Relaxed structures: amorphous La0.6Ca0.4O1.3 on 4H-SiC

The learned potential PET-MAD made the insulator by melting and quenching. DFT then relaxed each cell, the stacks only partly.

A periodic stack with two interfaces, and hydrogen caps where the channel is cut (C120Ca16H24La24O64Si120), relaxed in r2SCAN:
368
Lattice="9.2284 5.328 0 -9.2284 5.328 0 0 0 48.7435" pbc="T T T"
Si -3.082 5.316 0.046
Si 6.194 5.353 0.034
Si -1.516 8.011 0.5
C -3.068 1.785 0.629
C -0.001 1.761 0.581
C 3.104 1.798 0.561
C -7.65 4.436 0.611
C -4.611 4.421 0.625
C -1.551 4.426 0.626
C 1.481 4.438 0.584
C 4.608 4.476 0.576
C 3.041 7.092 0.598
C 7.725 4.463 0.676
C -3.078 7.118 0.655
C 0.01 7.103 0.666
Si -3.078 1.782 2.502
Si 0.004 1.775 2.48
Si 3.077 1.783 2.473
Si -7.673 4.441 2.489
Si -4.615 4.427 2.501
Si -1.538 4.424 2.502
Si 1.524 4.435 2.479
Si 4.602 4.452 2.485
Si 3.071 7.104 2.484
Si 7.699 4.456 2.578
Si -3.087 7.101 2.572
Si 0.015 7.096 2.567
C -1.538 0.888 3.142
C 1.538 0.888 3.142
C -6.152 3.552 3.142
C -3.076 3.552 3.142
C 0 3.552 3.142
C 3.076 3.552 3.142
C 6.152 3.552 3.142
C -4.614 6.216 3.142
C -1.538 6.216 3.142
C 1.538 6.216 3.142
C 4.614 6.216 3.142
C 0 8.88 3.142
Si -1.538 0.888 5.036
Si 1.538 0.888 5.036
Si -6.152 3.552 5.036
Si -3.076 3.552 5.036
Si 0 3.552 5.036
Si 3.076 3.552 5.036
Si 6.152 3.552 5.036
Si -4.614 6.216 5.036
Si -1.538 6.216 5.036
Si 1.538 6.216 5.036
Si 4.614 6.216 5.036
Si 0 8.88 5.036
C -3.076 1.776 5.666
C 0 1.776 5.666
C 3.076 1.776 5.666
C -7.69 4.44 5.666
C -4.614 4.44 5.666
C -1.538 4.44 5.666
C 1.538 4.44 5.666
C 4.614 4.44 5.666
C 7.69 4.44 5.666
C -3.076 7.104 5.666
C 0 7.104 5.666
C 3.076 7.104 5.666
Si -3.076 1.776 7.554
Si 0 1.776 7.554
Si 3.076 1.776 7.554
Si -7.69 4.44 7.554
Si -4.614 4.44 7.554
Si -1.538 4.44 7.554
Si 1.538 4.44 7.554
Si 4.614 4.44 7.554
Si 7.69 4.44 7.554
Si -3.076 7.104 7.554
Si 0 7.104 7.554
Si 3.076 7.104 7.554
C 0 0 8.178
C -4.614 2.664 8.178
C -1.538 2.664 8.178
C 1.538 2.664 8.178
C 4.614 2.664 8.178
C -6.152 5.328 8.178
C -3.076 5.328 8.178
C 0 5.328 8.178
C 3.076 5.328 8.178
C 6.152 5.328 8.178
C -1.538 7.992 8.178
C 1.538 7.992 8.178
Si 0 0 10.071
Si -4.614 2.664 10.071
Si -1.538 2.664 10.071
Si 1.538 2.664 10.071
Si 4.614 2.664 10.071
Si -6.152 5.328 10.071
Si -3.076 5.328 10.071
Si 0 5.328 10.071
Si 3.076 5.328 10.071
Si 6.152 5.328 10.071
Si -1.538 7.992 10.071
Si 1.538 7.992 10.071
C -3.076 1.776 10.702
C 0 1.776 10.702
C 3.076 1.776 10.702
C -7.69 4.44 10.702
C -4.614 4.44 10.702
C -1.538 4.44 10.702
C 1.538 4.44 10.702
C 4.614 4.44 10.702
C 7.69 4.44 10.702
C -3.076 7.104 10.702
C 0 7.104 10.702
C 3.076 7.104 10.702
H -3.076 1.776 11.772
H 0 1.776 11.772
H 3.076 1.776 11.772
H -7.69 4.44 11.772
H -4.614 4.44 11.772
H -1.538 4.44 11.772
H 1.538 4.44 11.772
H 4.614 4.44 11.772
H 7.69 4.44 11.772
H -3.076 7.104 11.772
H 0 7.104 11.772
H 3.076 7.104 11.772
H -3.076 1.776 15.632
H 0 1.776 15.632
H 3.076 1.776 15.632
H -7.69 4.44 15.632
H -4.614 4.44 15.632
H -1.538 4.44 15.632
H 1.538 4.44 15.632
H 4.614 4.44 15.632
H 7.69 4.44 15.632
H -3.076 7.104 15.632
H 0 7.104 15.632
H 3.076 7.104 15.632
C -3.076 1.776 16.702
C 0 1.776 16.702
C 3.076 1.776 16.702
C -7.69 4.44 16.702
C -4.614 4.44 16.702
C -1.538 4.44 16.702
C 1.538 4.44 16.702
C 4.614 4.44 16.702
C 7.69 4.44 16.702
C -3.076 7.104 16.702
C 0 7.104 16.702
C 3.076 7.104 16.702
Si 0 0 17.333
Si -4.614 2.664 17.333
Si -1.538 2.664 17.333
Si 1.538 2.664 17.333
Si 4.614 2.664 17.333
Si -6.152 5.328 17.333
Si -3.076 5.328 17.333
Si 0 5.328 17.333
Si 3.076 5.328 17.333
Si 6.152 5.328 17.333
Si -1.538 7.992 17.333
Si 1.538 7.992 17.333
C 0 0 19.227
C -4.614 2.664 19.227
C -1.538 2.664 19.227
C 1.538 2.664 19.227
C 4.614 2.664 19.227
C -6.152 5.328 19.227
C -3.076 5.328 19.227
C 0 5.328 19.227
C 3.076 5.328 19.227
C 6.152 5.328 19.227
C -1.538 7.992 19.227
C 1.538 7.992 19.227
Si -3.076 1.776 19.85
Si 0 1.776 19.85
Si 3.076 1.776 19.85
Si -7.69 4.44 19.85
Si -4.614 4.44 19.85
Si -1.538 4.44 19.85
Si 1.538 4.44 19.85
Si 4.614 4.44 19.85
Si 7.69 4.44 19.85
Si -3.076 7.104 19.85
Si 0 7.104 19.85
Si 3.076 7.104 19.85
C -3.076 1.776 21.738
C 0 1.776 21.738
C 3.076 1.776 21.738
C -7.69 4.44 21.738
C -4.614 4.44 21.738
C -1.538 4.44 21.738
C 1.538 4.44 21.738
C 4.614 4.44 21.738
C 7.69 4.44 21.738
C -3.076 7.104 21.738
C 0 7.104 21.738
C 3.076 7.104 21.738
Si -1.538 0.888 22.369
Si 1.538 0.888 22.369
Si -6.152 3.552 22.369
Si -3.076 3.552 22.369
Si 0 3.552 22.369
Si 3.076 3.552 22.369
Si 6.152 3.552 22.369
Si -4.614 6.216 22.369
Si -1.538 6.216 22.369
Si 1.538 6.216 22.369
Si 4.614 6.216 22.369
Si 0 8.88 22.369
C -1.538 0.888 24.262
C 1.538 0.888 24.262
C -6.152 3.552 24.262
C -3.076 3.552 24.262
C 0 3.552 24.262
C 3.076 3.552 24.262
C 6.152 3.552 24.262
C -4.614 6.216 24.262
C -1.538 6.216 24.262
C 1.538 6.216 24.262
C 4.614 6.216 24.262
C 0 8.88 24.262
Si 0.015 1.763 24.843
Si -1.537 4.449 24.828
Si 6.139 7.098 24.84
Si 3.081 1.779 24.906
Si -4.626 4.439 24.896
Si 1.548 4.441 24.909
Si 4.617 4.442 24.913
Si -3.086 7.106 24.907
Si 0 7.097 24.934
Si 3.073 7.109 24.919
Si -1.536 9.752 24.916
Si 1.536 9.763 24.919
C -1.542 4.429 26.731
C 0.02 1.745 26.762
C 3.077 1.778 26.779
C -4.623 4.425 26.773
C 1.546 4.422 26.787
C 4.624 4.473 26.797
C -3.103 7.096 26.792
C -0.022 7.066 26.847
C 3.078 7.112 26.811
C 6.144 7.097 26.766
C -1.533 9.742 26.805
C 1.537 9.765 26.809
Si -1.519 2.637 26.926
Si 1.555 2.653 27.433
Si 4.59 2.708 27.434
Si -6.145 5.337 27.43
Si -3.095 5.313 27.358
Si 6.185 5.321 27.439
Si -4.617 2.668 27.45
Si 0.007 5.253 27.456
Si 3.067 5.336 27.455
Si -1.583 7.963 27.48
Si 1.523 7.981 27.458
Si -0.004 10.624 27.466
O 1.46 2.553 29.034
O 4.547 2.824 29.049
O -2.989 5.175 28.979
O 6.303 5.512 29.05
O -0.015 0.058 29.083
O -4.451 2.649 29.093
O -0.119 5.007 29.056
O -6.063 5.351 29.063
O 3.013 5.367 29.073
O -1.698 7.948 29.11
O 1.497 7.982 29.08
Ca -2.306 3.303 29.845
Ca -0.087 6.921 30.255
Ca 3.058 8.785 30.347
La -4.16 6.495 30.435
Ca 1.453 0.926 30.49
Ca 1.661 4.197 30.485
Ca -1.46 9.749 30.467
La 4.671 5.735 30.73
O -6.023 5.41 31.766
O -2.742 3.756 31.905
O 3.461 4.176 31.919
O 0.525 5.532 31.898
O -0.225 8.486 32.027
O 6.316 4.956 32.141
O 0.861 2.305 32.309
O 3.586 7.455 32.332
O -3.765 6.72 32.677
La -0.712 4.039 33.075
La 3.343 2.383 33.254
La -4.756 4.163 33.266
Ca -2.238 8.329 33.331
La 1.155 7.17 33.486
Ca 4.262 5.547 33.857
O -0.891 6.168 34.306
O -6.998 4.051 34.539
O 2.175 5.232 34.607
La -8.696 5.575 34.552
O 5.018 3.501 34.688
O 2.273 1.741 35.254
O -1.056 9.28 35.292
O -0.832 2.995 35.379
O -3.954 4.462 35.562
O 4.958 6.338 35.996
La 1.295 3.833 36.111
La -2.018 5.879 36.251
La 6.083 4.273 36.407
Ca -6.017 5.268 36.393
La -2.869 2.716 36.624
O -8.258 5.223 36.955
O 0.089 5.698 37.281
La 0.137 8.417 37.362
O -2.372 7.699 37.635
Ca 3.681 6.247 38.062
O -2.367 4.445 38.244
O 1.543 3.308 38.409
O 5.039 4.46 38.595
O -5.464 5.864 38.596
O 2.001 7.784 38.669
O 5.472 7.318 38.779
La 1.304 1.012 39.05
La -0.26 4.517 39.296
La -4.103 7.581 39.31
O -0.392 9.622 39.355
Ca -4.236 3.997 39.649
La 6.937 5.805 39.895
O -0.491 2.142 40.304
La 1.164 8.306 40.692
O -0.073 6.182 41.047
O -7.542 5.618 41.238
O 3.341 8.572 41.336
O -4.009 6.943 41.502
O -3.13 3.768 41.703
O 5.945 5.309 41.775
Ca 0.562 1.866 42.496
La -1.542 5.127 42.612
La -5.691 5.382 42.557
La 4.925 7.368 42.598
Ca 5.741 3.315 43.015
O -0.302 3.577 43.816
O -5.293 3.749 44.186
O -7.481 6.037 44.163
O 3.916 3.542 44.298
O -2.581 6.164 44.385
O 6.024 6.927 44.599
O -2.082 9.277 44.778
La -1.138 0.787 45.502
Ca 3.163 1.869 45.742
La -3.426 3.779 45.675
La 4.694 5.12 45.735
Ca 2.06 9.447 45.685
Ca 0.841 4.283 45.773
La -1.996 7.408 46.142
O 1.512 2.633 47.038
O -1.562 2.673 47.024
O 2.848 5.221 47.051
O -6.016 5.337 47.061
O -0.284 5.564 47.092
O 1.32 7.949 47.07
O 4.58 7.857 47.105
O -4.338 8.109 47.054
O 0.098 10.497 47.096
O 6.464 5.296 47.177
O -3.091 5.499 47.182
Si -1.54 2.659 48.672
Si 1.527 2.656 48.668
Si 4.646 2.715 48.683
Si -9.159 5.305 48.715
Si -6.11 5.328 48.683
Si 2.995 5.328 48.677
Si -0.074 5.353 48.691
Si 1.522 7.996 48.655
Si 4.591 7.951 48.723

A periodic stack with two interfaces, and hydrogen caps where the channel is cut (C120Ca16H24La24O64Si120), relaxed in r2SCAN:
368
Lattice="9.2284 5.328 0 -9.2284 5.328 0 0 0 48.5043" pbc="T T T"
Si -1.566 2.654 0.017
C 1.502 4.445 0.549
Si 0.019 10.641 0.535
C -4.629 4.428 0.602
C -1.565 4.421 0.632
C 4.612 4.434 0.564
C -6.149 7.101 0.556
C -3.047 7.116 0.568
C -0.01 7.108 0.646
C 3.068 7.088 0.594
C 6.13 7.107 0.63
C 0.001 1.781 0.654
C 7.678 4.46 0.696
C 1.554 9.737 0.655
Si -4.613 4.438 2.489
Si -1.548 4.438 2.503
Si 1.536 4.445 2.463
Si 4.608 4.441 2.472
Si -6.142 7.109 2.471
Si -3.068 7.102 2.478
Si -0.001 7.095 2.507
Si 3.075 7.093 2.482
Si 6.137 7.109 2.503
Si 0.001 1.79 2.572
Si 7.676 4.436 2.585
Si 1.554 9.753 2.569
C -1.538 0.888 3.142
C 1.538 0.888 3.142
C -6.152 3.552 3.142
C -3.076 3.552 3.142
C 0 3.552 3.142
C 3.076 3.552 3.142
C 6.152 3.552 3.142
C -4.614 6.216 3.142
C -1.538 6.216 3.142
C 1.538 6.216 3.142
C 4.614 6.216 3.142
C 0 8.88 3.142
Si -1.538 0.888 5.036
Si 1.538 0.888 5.036
Si -6.152 3.552 5.036
Si -3.076 3.552 5.036
Si 0 3.552 5.036
Si 3.076 3.552 5.036
Si 6.152 3.552 5.036
Si -4.614 6.216 5.036
Si -1.538 6.216 5.036
Si 1.538 6.216 5.036
Si 4.614 6.216 5.036
Si 0 8.88 5.036
C -3.076 1.776 5.666
C 0 1.776 5.666
C 3.076 1.776 5.666
C -7.69 4.44 5.666
C -4.614 4.44 5.666
C -1.538 4.44 5.666
C 1.538 4.44 5.666
C 4.614 4.44 5.666
C 7.69 4.44 5.666
C -3.076 7.104 5.666
C 0 7.104 5.666
C 3.076 7.104 5.666
Si -3.076 1.776 7.554
Si 0 1.776 7.554
Si 3.076 1.776 7.554
Si -7.69 4.44 7.554
Si -4.614 4.44 7.554
Si -1.538 4.44 7.554
Si 1.538 4.44 7.554
Si 4.614 4.44 7.554
Si 7.69 4.44 7.554
Si -3.076 7.104 7.554
Si 0 7.104 7.554
Si 3.076 7.104 7.554
C 0 0 8.178
C -4.614 2.664 8.178
C -1.538 2.664 8.178
C 1.538 2.664 8.178
C 4.614 2.664 8.178
C -6.152 5.328 8.178
C -3.076 5.328 8.178
C 0 5.328 8.178
C 3.076 5.328 8.178
C 6.152 5.328 8.178
C -1.538 7.992 8.178
C 1.538 7.992 8.178
Si 0 0 10.071
Si -4.614 2.664 10.071
Si -1.538 2.664 10.071
Si 1.538 2.664 10.071
Si 4.614 2.664 10.071
Si -6.152 5.328 10.071
Si -3.076 5.328 10.071
Si 0 5.328 10.071
Si 3.076 5.328 10.071
Si 6.152 5.328 10.071
Si -1.538 7.992 10.071
Si 1.538 7.992 10.071
C -3.076 1.776 10.702
C 0 1.776 10.702
C 3.076 1.776 10.702
C -7.69 4.44 10.702
C -4.614 4.44 10.702
C -1.538 4.44 10.702
C 1.538 4.44 10.702
C 4.614 4.44 10.702
C 7.69 4.44 10.702
C -3.076 7.104 10.702
C 0 7.104 10.702
C 3.076 7.104 10.702
H -3.076 1.776 11.772
H 0 1.776 11.772
H 3.076 1.776 11.772
H -7.69 4.44 11.772
H -4.614 4.44 11.772
H -1.538 4.44 11.772
H 1.538 4.44 11.772
H 4.614 4.44 11.772
H 7.69 4.44 11.772
H -3.076 7.104 11.772
H 0 7.104 11.772
H 3.076 7.104 11.772
H -3.076 1.776 15.632
H 0 1.776 15.632
H 3.076 1.776 15.632
H -7.69 4.44 15.632
H -4.614 4.44 15.632
H -1.538 4.44 15.632
H 1.538 4.44 15.632
H 4.614 4.44 15.632
H 7.69 4.44 15.632
H -3.076 7.104 15.632
H 0 7.104 15.632
H 3.076 7.104 15.632
C -3.076 1.776 16.702
C 0 1.776 16.702
C 3.076 1.776 16.702
C -7.69 4.44 16.702
C -4.614 4.44 16.702
C -1.538 4.44 16.702
C 1.538 4.44 16.702
C 4.614 4.44 16.702
C 7.69 4.44 16.702
C -3.076 7.104 16.702
C 0 7.104 16.702
C 3.076 7.104 16.702
Si 0 0 17.333
Si -4.614 2.664 17.333
Si -1.538 2.664 17.333
Si 1.538 2.664 17.333
Si 4.614 2.664 17.333
Si -6.152 5.328 17.333
Si -3.076 5.328 17.333
Si 0 5.328 17.333
Si 3.076 5.328 17.333
Si 6.152 5.328 17.333
Si -1.538 7.992 17.333
Si 1.538 7.992 17.333
C 0 0 19.227
C -4.614 2.664 19.227
C -1.538 2.664 19.227
C 1.538 2.664 19.227
C 4.614 2.664 19.227
C -6.152 5.328 19.227
C -3.076 5.328 19.227
C 0 5.328 19.227
C 3.076 5.328 19.227
C 6.152 5.328 19.227
C -1.538 7.992 19.227
C 1.538 7.992 19.227
Si -3.076 1.776 19.85
Si 0 1.776 19.85
Si 3.076 1.776 19.85
Si -7.69 4.44 19.85
Si -4.614 4.44 19.85
Si -1.538 4.44 19.85
Si 1.538 4.44 19.85
Si 4.614 4.44 19.85
Si 7.69 4.44 19.85
Si -3.076 7.104 19.85
Si 0 7.104 19.85
Si 3.076 7.104 19.85
C -3.076 1.776 21.738
C 0 1.776 21.738
C 3.076 1.776 21.738
C -7.69 4.44 21.738
C -4.614 4.44 21.738
C -1.538 4.44 21.738
C 1.538 4.44 21.738
C 4.614 4.44 21.738
C 7.69 4.44 21.738
C -3.076 7.104 21.738
C 0 7.104 21.738
C 3.076 7.104 21.738
Si -1.538 0.888 22.369
Si 1.538 0.888 22.369
Si -6.152 3.552 22.369
Si -3.076 3.552 22.369
Si 0 3.552 22.369
Si 3.076 3.552 22.369
Si 6.152 3.552 22.369
Si -4.614 6.216 22.369
Si -1.538 6.216 22.369
Si 1.538 6.216 22.369
Si 4.614 6.216 22.369
Si 0 8.88 22.369
C -1.538 0.888 24.262
C 1.538 0.888 24.262
C -6.152 3.552 24.262
C -3.076 3.552 24.262
C 0 3.552 24.262
C 3.076 3.552 24.262
C 6.152 3.552 24.262
C -4.614 6.216 24.262
C -1.538 6.216 24.262
C 1.538 6.216 24.262
C 4.614 6.216 24.262
C 0 8.88 24.262
Si -3.084 7.092 24.844
Si 0.011 7.096 24.845
Si 0.007 1.776 24.909
Si 3.079 1.785 24.926
Si -4.612 4.433 24.907
Si -1.525 4.431 24.902
Si 1.539 4.43 24.916
Si 4.607 4.439 24.913
Si 7.688 4.447 24.852
Si -7.677 4.458 24.907
Si 3.07 7.106 24.912
Si 6.142 7.109 24.915
C 0.001 1.767 26.794
C 3.11 1.799 26.827
C -4.595 4.434 26.787
C -1.487 4.433 26.774
C 1.548 4.426 26.801
C 4.619 4.431 26.803
C 7.678 4.441 26.792
C -7.666 4.498 26.79
C -3.066 7.067 26.753
C 0.021 7.11 26.753
C 3.034 7.108 26.806
C 6.133 7.114 26.807
Si -1.533 7.968 26.987
Si 0 0.008 27.438
Si -1.533 2.661 27.421
Si -3.024 5.27 27.397
Si 3.075 5.32 27.436
Si 6.115 5.345 27.439
Si 1.511 8.077 27.408
Si 1.538 2.648 27.464
Si 0.039 5.339 27.463
Si -6.083 5.358 27.465
Si -4.55 7.982 27.476
Si 4.561 7.998 27.452
O -1.542 2.656 29.046
O -2.897 5.247 28.996
O 1.288 8.258 29.012
O 1.501 2.601 29.115
O 3.099 5.291 29.079
O 6.16 5.326 29.063
O 9.073 5.262 29.058
O -5.961 5.429 29.092
O 0.18 5.492 29.066
O -4.299 7.917 29.091
O 4.401 7.957 29.075
Ca -1.714 9.3 30.146
Ca 3.274 3.421 30.224
Ca -0.175 3.765 30.375
La -3.207 1.928 30.496
La 2.116 6.872 30.493
La -7.647 5.609 30.575
La -3.665 5.768 30.938
O -2.294 7.597 31.669
O -2.333 3.795 31.914
O 6.977 5.544 31.972
O 0.784 2.021 32.115
O 0.88 5.64 32.145
O -5.716 5.633 32.248
O 0.924 9.129 32.206
O 3.842 7.336 32.301
O 3.625 3.712 32.386
Ca -0.467 7.363 33.047
La 5.794 3.785 33.095
Ca -0.323 3.949 33.385
La -0.334 0.371 33.545
Ca 2.741 2.025 33.696
Ca -3.289 2.146 33.687
La -6.345 3.841 33.708
La 2.767 5.463 33.76
O -1.417 9.092 34.43
O -1.234 2.23 34.636
O 1.571 3.765 34.774
O 5.01 5.603 34.757
O -0.921 5.844 34.78
O -4.028 7.472 34.825
O -7.602 5.605 34.994
O -4.34 3.603 35.102
O 2.242 7.272 35.289
La -3.058 5.545 35.488
Ca 0.279 2.662 36.232
La -2.619 8.921 36.374
La 0.54 6.373 36.666
La 4.398 7.076 36.763
Ca -7.906 4.769 37.178
O -0.398 8.567 37.432
O 0.044 4.409 37.638
O -2.861 6.679 37.623
O 5.923 5.383 37.653
O 0.514 1.446 38.21
O -6.119 3.764 38.202
O 2.704 5.755 38.231
O -3.224 2.858 38.287
La -4.13 4.842 38.828
La -1.715 1.229 39.073
La 1.474 3.688 39.262
Ca -1.412 7.891 39.307
Ca 4.685 4.89 39.519
Ca 2.393 7.476 39.702
O 6.861 4.394 40.234
O 0.311 7.197 40.437
O 3.527 3.337 40.613
O -3.913 4.994 40.999
O 4.043 6.543 40.954
O -1.784 1.729 41.345
O 0.716 4.203 41.336
Ca -3.854 2.792 41.898
Ca -4.12 6.94 42.159
La -0.242 6.229 42.441
La 7.017 4.78 42.526
La 3.03 4.854 42.473
La -0.065 2.534 42.884
O -2.016 7.72 42.988
O 5.047 4.493 43.54
O -1.089 4.333 43.809
O 1.631 6.434 43.81
O 1.957 3.24 43.883
O 4.66 7.919 44.032
O -4.35 6.191 44.183
O -1.657 1.175 44.277
O -8.041 5.314 44.539
La 2.578 8.595 45.101
La -2.819 3.517 45.302
La -6.259 6.943 45.289
Ca 1.204 4.763 45.55
Ca 4.798 5.861 45.451
La -2.603 7.127 45.452
La -0.563 0.365 46.038
O 1.368 2.558 46.818
O -6.294 5.162 46.846
O -3.127 5.282 46.846
O 3.056 5.296 46.767
O -4.52 7.915 46.761
O 4.608 7.922 46.795
O -1.467 2.496 46.904
O 6.358 5.354 46.88
O -0.33 5.476 46.854
O 1.466 8.005 46.878
O -1.368 8.383 46.895
Si 1.528 2.664 48.441
Si 3.059 5.319 48.398
Si -0.087 5.358 48.438
Si -4.588 7.988 48.402
Si 4.592 7.977 48.435
Si -6.153 5.302 48.455
Si -3.09 5.312 48.48
Si 6.151 5.348 48.488
Si 1.515 7.944 48.484
Si -1.48 8.044 48.488
